Relaxed structures from a DFT study of SiH2Cl2 adsorbed on Si-terminated TaSi2(10-12)

They can include metastable forms and reference structures, such as a clean host or a free molecule. Learned potentials proposed many of the starting structures, and made any amorphous part.

A slab (Cl2H2Si61Ta27), relaxed in rev-vdW-DF2 with the first 45 atoms held:
92
Lattice="14.3049 0 0 -4.6427 10.6756 0 0 0 25" pbc="T T F"
Si 10.787 1.638 6
Si 6.519 2.264 6.038
Si -0.298 5.197 6
Si 9.74 5.822 6.038
Si 2.923 8.755 6
Si -1.344 9.381 6.038
Si 13.721 0.529 6.488
Si 2.636 4.087 6.488
Si 5.857 7.646 6.488
Ta 8.317 0.564 6.88
Si 4.068 1.101 6.86
Ta 11.538 4.123 6.88
Si 7.289 4.66 6.86
Ta 0.454 7.681 6.88
Si 10.509 8.218 6.86
Ta 0.257 3.004 7.31
Ta 3.478 6.563 7.31
Ta 6.698 10.121 7.31
Ta 1.67 0.107 7.74
Ta 4.891 3.665 7.74
Ta 8.112 7.224 7.74
Si 9.069 3.049 7.759
Si -2.015 6.607 7.759
Si 1.205 10.166 7.759
Si 12.182 1.921 8.132
Si 1.098 5.48 8.132
Si 4.319 9.038 8.132
Si 6.761 2.045 8.581
Si 2.493 2.671 8.62
Si 9.981 5.604 8.581
Si 5.714 6.229 8.62
Si -1.103 9.162 8.581
Si 8.935 9.788 8.62
Si 9.695 0.936 9.069
Si -1.389 4.494 9.069
Si 1.831 8.053 9.069
Si 0.042 1.508 9.442
Si 3.263 5.067 9.442
Si 6.483 8.625 9.442
Ta 4.291 0.971 9.461
Ta 7.512 4.53 9.461
Ta 10.733 8.088 9.461
Ta 10.536 3.411 9.891
Ta -0.548 6.97 9.891
Ta 2.672 10.528 9.891
Ta 11.954 0.519 10.312
Si 5.036 3.435 10.306
Ta 0.861 4.072 10.303
Si 8.295 7.01 10.344
Ta 4.083 7.639 10.297
Si -2.824 10.564 10.315
Si 8.178 2.33 10.699
Si 11.393 5.883 10.744
Si 0.312 9.45 10.682
Si 12.772 3.093 11.184
Si 5.905 6.002 11.182
Si 1.702 6.638 11.157
Si 4.913 10.204 11.178
Si 2.699 2.456 11.264
Si 9.136 9.539 11.253
Si 5.642 1.357 11.717
Si 8.867 4.916 11.702
Si -2.213 8.481 11.691
Ta 0.273 1.408 12.027
Ta 3.505 4.963 12.024
Ta 6.707 8.526 12.024
Si 10.418 1.905 12.2
Si -0.656 5.461 12.201
Si 2.552 9.04 12.201
Ta 3.325 0.228 12.394
Ta 6.528 3.795 12.373
Ta 9.773 7.325 12.562
Ta 7.905 0.898 12.835
Ta 0.081 8.049 12.814
Si 1.136 3.833 12.947
Si 4.35 7.371 12.938
Si 12.203 0.223 12.972
Ta 11.116 4.498 12.967
Si 4.151 2.664 13.246
Si 7.217 6.234 13.2
Si -3.706 9.842 13.208
Si 8.815 3.242 13.546
Si 12.716 2.56 13.579
Si 1.713 6.235 13.565
Si -2.061 6.938 13.583
Si 4.853 9.726 13.585
Si 1.008 10.43 13.615
H 9.405 7.556 14.408
H 11.105 4.722 14.861
Si 10.091 6.062 14.889
Cl 8.516 5.371 16.104
Cl 11.258 6.977 16.401

A slab (Cl2H2Si61Ta27), relaxed in rev-vdW-DF2 with the first 45 atoms held:
92
Lattice="14.3049 0 0 -4.6427 10.6756 0 0 0 25" pbc="T T F"
Si 10.787 1.638 6
Si 6.519 2.264 6.038
Si -0.298 5.197 6
Si 9.74 5.822 6.038
Si 2.923 8.755 6
Si -1.344 9.381 6.038
Si 13.721 0.529 6.488
Si 2.636 4.087 6.488
Si 5.857 7.646 6.488
Ta 8.317 0.564 6.88
Si 4.068 1.101 6.86
Ta 11.538 4.123 6.88
Si 7.289 4.66 6.86
Ta 0.454 7.681 6.88
Si 10.509 8.218 6.86
Ta 0.257 3.004 7.31
Ta 3.478 6.563 7.31
Ta 6.698 10.121 7.31
Ta 1.67 0.107 7.74
Ta 4.891 3.665 7.74
Ta 8.112 7.224 7.74
Si 9.069 3.049 7.759
Si -2.015 6.607 7.759
Si 1.205 10.166 7.759
Si 12.182 1.921 8.132
Si 1.098 5.48 8.132
Si 4.319 9.038 8.132
Si 6.761 2.045 8.581
Si 2.493 2.671 8.62
Si 9.981 5.604 8.581
Si 5.714 6.229 8.62
Si -1.103 9.162 8.581
Si 8.935 9.788 8.62
Si 9.695 0.936 9.069
Si -1.389 4.494 9.069
Si 1.831 8.053 9.069
Si 0.042 1.508 9.442
Si 3.263 5.067 9.442
Si 6.483 8.625 9.442
Ta 4.291 0.971 9.461
Ta 7.512 4.53 9.461
Ta 10.733 8.088 9.461
Ta 10.536 3.411 9.891
Ta -0.548 6.97 9.891
Ta 2.672 10.528 9.891
Ta 11.95 0.517 10.297
Si 5.041 3.441 10.313
Ta 0.863 4.076 10.307
Si 8.277 7.001 10.345
Ta 4.083 7.639 10.301
Si -2.81 10.575 10.31
Si 8.179 2.329 10.694
Si 11.403 5.87 10.741
Si 0.314 9.446 10.691
Si 12.764 3.097 11.187
Si 5.914 6.006 11.19
Si 1.696 6.643 11.168
Si 9.131 9.541 11.231
Si 4.908 10.21 11.177
Si 2.703 2.46 11.261
Si 5.647 1.367 11.713
Si 8.884 4.918 11.712
Si -2.216 8.472 11.69
Ta 0.267 1.417 12.015
Ta 3.509 4.969 12.024
Ta 6.705 8.532 12.014
Si 10.409 1.911 12.196
Si -0.666 5.471 12.226
Si 2.547 9.041 12.198
Ta 3.337 0.231 12.397
Ta 6.543 3.803 12.39
Ta 9.759 7.341 12.567
Ta 7.909 0.912 12.832
Ta 0.067 8.046 12.839
Si 12.194 0.227 12.939
Ta 11.146 4.469 12.945
Si 4.359 7.373 12.946
Si 1.141 3.829 12.952
Si -3.671 9.887 13.145
Si 4.144 2.67 13.25
Si 7.229 6.257 13.222
Si 12.767 2.574 13.574
Si 8.841 3.251 13.575
Si 1.697 6.218 13.572
Si -2.13 6.941 13.573
Si 4.85 9.732 13.583
Si 1.013 10.431 13.611
H 9.88 8.729 14.011
Si 9.504 6.264 15.013
H 8.525 5.256 15.531
Cl 11.282 5.016 15.599
Cl 9.479 7.697 16.552

A slab (Cl2H2Si61Ta27), relaxed in rev-vdW-DF2 with the first 45 atoms held:
92
Lattice="14.3049 0 0 -4.6427 10.6756 0 0 0 25" pbc="T T F"
Si 10.787 1.638 6
Si 6.519 2.264 6.038
Si -0.298 5.197 6
Si 9.74 5.822 6.038
Si 2.923 8.755 6
Si -1.344 9.381 6.038
Si 13.721 0.529 6.488
Si 2.636 4.087 6.488
Si 5.857 7.646 6.488
Ta 8.317 0.564 6.88
Si 4.068 1.101 6.86
Ta 11.538 4.123 6.88
Si 7.289 4.66 6.86
Ta 0.454 7.681 6.88
Si 10.509 8.218 6.86
Ta 0.257 3.004 7.31
Ta 3.478 6.563 7.31
Ta 6.698 10.121 7.31
Ta 1.67 0.107 7.74
Ta 4.891 3.665 7.74
Ta 8.112 7.224 7.74
Si 9.069 3.049 7.759
Si -2.015 6.607 7.759
Si 1.205 10.166 7.759
Si 12.182 1.921 8.132
Si 1.098 5.48 8.132
Si 4.319 9.038 8.132
Si 6.761 2.045 8.581
Si 2.493 2.671 8.62
Si 9.981 5.604 8.581
Si 5.714 6.229 8.62
Si -1.103 9.162 8.581
Si 8.935 9.788 8.62
Si 9.695 0.936 9.069
Si -1.389 4.494 9.069
Si 1.831 8.053 9.069
Si 0.042 1.508 9.442
Si 3.263 5.067 9.442
Si 6.483 8.625 9.442
Ta 4.291 0.971 9.461
Ta 7.512 4.53 9.461
Ta 10.733 8.088 9.461
Ta 10.536 3.411 9.891
Ta -0.548 6.97 9.891
Ta 2.672 10.528 9.891
Ta 11.949 0.516 10.3
Si 5.048 3.454 10.306
Ta 0.868 4.084 10.312
Si 8.26 6.998 10.308
Ta 4.081 7.632 10.303
Si -2.813 10.566 10.308
Si 8.177 2.329 10.691
Si 11.394 5.883 10.698
Si 0.313 9.448 10.726
Si 1.718 6.653 11.15
Si 2.708 2.462 11.247
Si 12.777 3.073 11.17
Si 9.138 9.58 11.248
Si 4.915 10.197 11.168
Si 5.924 6.022 11.258
Si 5.658 1.381 11.678
Si 8.861 4.922 11.721
Si -2.212 8.493 11.713
Ta 0.287 1.408 12.027
Ta 3.507 4.966 12.018
Ta 6.724 8.525 12.03
Si 10.4 1.917 12.202
Si -0.68 5.442 12.187
Si 2.536 9.045 12.208
Ta 3.325 0.248 12.387
Ta 6.542 3.796 12.383
Ta 9.757 7.356 12.374
Ta 7.913 0.921 12.831
Ta 11.125 4.444 12.834
Si 12.212 0.256 12.943
Si 1.129 3.797 12.933
Si 4.34 7.396 12.937
Ta 0.05 8.036 12.942
Si 4.151 2.669 13.238
Si 7.357 6.224 13.248
Si -3.739 9.793 13.23
Si -2.275 6.789 13.528
Si 12.746 2.622 13.577
Si 8.858 3.308 13.619
Si 1.692 6.08 13.615
Si 4.916 9.785 13.576
Si 1.02 10.519 13.6
H -0.739 8.641 14.553
Si 0.46 7.734 15.411
Cl 2.174 5.833 15.777
H -0.434 6.978 16.327
Cl 1.444 9.104 16.623

A slab (Cl2H2Si61Ta27), relaxed in rev-vdW-DF2 with the first 45 atoms held:
92
Lattice="14.3049 0 0 -4.6427 10.6756 0 0 0 25" pbc="T T F"
Si 10.787 1.638 6
Si 6.519 2.264 6.038
Si -0.298 5.197 6
Si 9.74 5.822 6.038
Si 2.923 8.755 6
Si -1.344 9.381 6.038
Si 13.721 0.529 6.488
Si 2.636 4.087 6.488
Si 5.857 7.646 6.488
Ta 8.317 0.564 6.88
Si 4.068 1.101 6.86
Ta 11.538 4.123 6.88
Si 7.289 4.66 6.86
Ta 0.454 7.681 6.88
Si 10.509 8.218 6.86
Ta 0.257 3.004 7.31
Ta 3.478 6.563 7.31
Ta 6.698 10.121 7.31
Ta 1.67 0.107 7.74
Ta 4.891 3.665 7.74
Ta 8.112 7.224 7.74
Si 9.069 3.049 7.759
Si -2.015 6.607 7.759
Si 1.205 10.166 7.759
Si 12.182 1.921 8.132
Si 1.098 5.48 8.132
Si 4.319 9.038 8.132
Si 6.761 2.045 8.581
Si 2.493 2.671 8.62
Si 9.981 5.604 8.581
Si 5.714 6.229 8.62
Si -1.103 9.162 8.581
Si 8.935 9.788 8.62
Si 9.695 0.936 9.069
Si -1.389 4.494 9.069
Si 1.831 8.053 9.069
Si 0.042 1.508 9.442
Si 3.263 5.067 9.442
Si 6.483 8.625 9.442
Ta 4.291 0.971 9.461
Ta 7.512 4.53 9.461
Ta 10.733 8.088 9.461
Ta 10.536 3.411 9.891
Ta -0.548 6.97 9.891
Ta 2.672 10.528 9.891
Ta 11.95 0.517 10.297
Si 5.041 3.441 10.313
Ta 0.863 4.076 10.307
Si 8.277 7.002 10.345
Ta 4.083 7.639 10.302
Si -2.81 10.574 10.31
Si 8.179 2.329 10.694
Si 11.402 5.87 10.741
Si 0.314 9.446 10.691
Si 12.764 3.097 11.188
Si 5.915 6.007 11.19
Si 1.696 6.643 11.168
Si 9.131 9.541 11.232
Si 4.908 10.21 11.177
Si 2.703 2.46 11.26
Si 5.647 1.367 11.713
Si 8.884 4.918 11.711
Si -2.216 8.472 11.691
Ta 0.268 1.417 12.014
Ta 3.51 4.969 12.024
Ta 6.706 8.532 12.014
Si 10.41 1.91 12.196
Si -0.665 5.47 12.226
Si 2.547 9.041 12.199
Ta 3.337 0.231 12.397
Ta 6.543 3.804 12.39
Ta 9.758 7.34 12.568
Ta 7.909 0.912 12.832
Ta 0.067 8.046 12.839
Si 12.195 0.227 12.939
Ta 11.145 4.469 12.944
Si 4.36 7.373 12.946
Si 1.142 3.829 12.953
Si -3.67 9.888 13.145
Si 4.144 2.67 13.25
Si 7.23 6.258 13.223
Si 12.769 2.574 13.575
Si 8.841 3.251 13.575
Si 1.697 6.218 13.572
Si -2.129 6.938 13.573
Si 4.849 9.731 13.583
Si 1.013 10.431 13.611
H 9.892 8.73 14.014
Si 9.5 6.252 15.011
H 8.531 5.24 15.536
Cl 11.284 5.011 15.598
Cl 9.475 7.693 16.541
